Relaxed structures: Na2CdSTe

In Na2CdSTe, a fraction x of the Te atoms was replaced by Se. Every composition used one cell of 10 atoms with 2 of these sites, and the atoms and the lattice relaxed.

Na2CdSTe (Cm), relaxed in r2SCAN:
{"group": "Cm", "cell": {"a": 7.955, "b": 4.594, "c": 7.214, "beta": 90.0}, "sites": [["Cd", "2a", 0.1667, 0.5, 0.2799], ["Na", "2a", 0, 0, 0.9983], ["Na", "2a", 0.3334, 0, 0.7275], ["S", "2a", 0.1666, 0.5, 0.9276], ["Te", "2a", 0, 0, 0.4399]]}

Na2CdSTe (Cm), relaxed in PBEsol:
{"group": "Cm", "cell": {"a": 7.9, "b": 4.564, "c": 7.138, "beta": 90.0}, "sites": [["Cd", "2a", 0.1666, 0.5, 0.28], ["Na", "2a", 0, 0, 0.9987], ["Na", "2a", 0.3334, 0, 0.7277], ["S", "2a", 0.1666, 0.5, 0.9259], ["Te", "2a", 0, 0, 0.4408]]}

Na4Cd2S2TeSe (Cm), relaxed in PBEsol:
{"group": "Cm", "cell": {"a": 16.042, "b": 4.492, "c": 7.779, "beta": 118.92}, "sites": [["Cd", "2a", 0.3564, 0, 0.0324], ["Cd", "2a", 0.3572, 0.5, 0.5156], ["Na", "2a", 0.0004, 0.5, 0.5026], ["Na", "2a", 0.1385, 0, 0.4607], ["Na", "2a", 0.1425, 0.5, 0.986], ["Na", "2a", 0.4959, 0.5, 0.9934], ["S", "2a", 0.037, 0.5, 0.2034], ["S", "2a", 0.0372, 0, 0.7035], ["Se", "2a", 0.2864, 0, 0.2872], ["Te", "2a", 0.2754, 0.5, 0.7754]]}

Na2CdSSe (Cm), relaxed in r2SCAN:
{"group": "Cm", "cell": {"a": 7.701, "b": 4.447, "c": 6.917, "beta": 90.0}, "sites": [["Cd", "2a", 0.1667, 0.5, 0.2938], ["Na", "2a", 0, 0, 0.0076], ["Na", "2a", 0.3333, 0, 0.7101], ["S", "2a", 0.1666, 0.5, 0.9252], ["Se", "2a", 0, 0, 0.4363]]}

Na2CdSSe (Cm), relaxed in PBEsol:
{"group": "Cm", "cell": {"a": 7.66, "b": 4.424, "c": 6.856, "beta": 90.0}, "sites": [["Cd", "2a", 0.1666, 0.5, 0.7062], ["Na", "2a", 0, 0, 0.9921], ["Na", "2a", 0.3334, 0, 0.29], ["S", "2a", 0.1666, 0.5, 0.0759], ["Se", "2a", 0.5, 0.5, 0.5627]]}
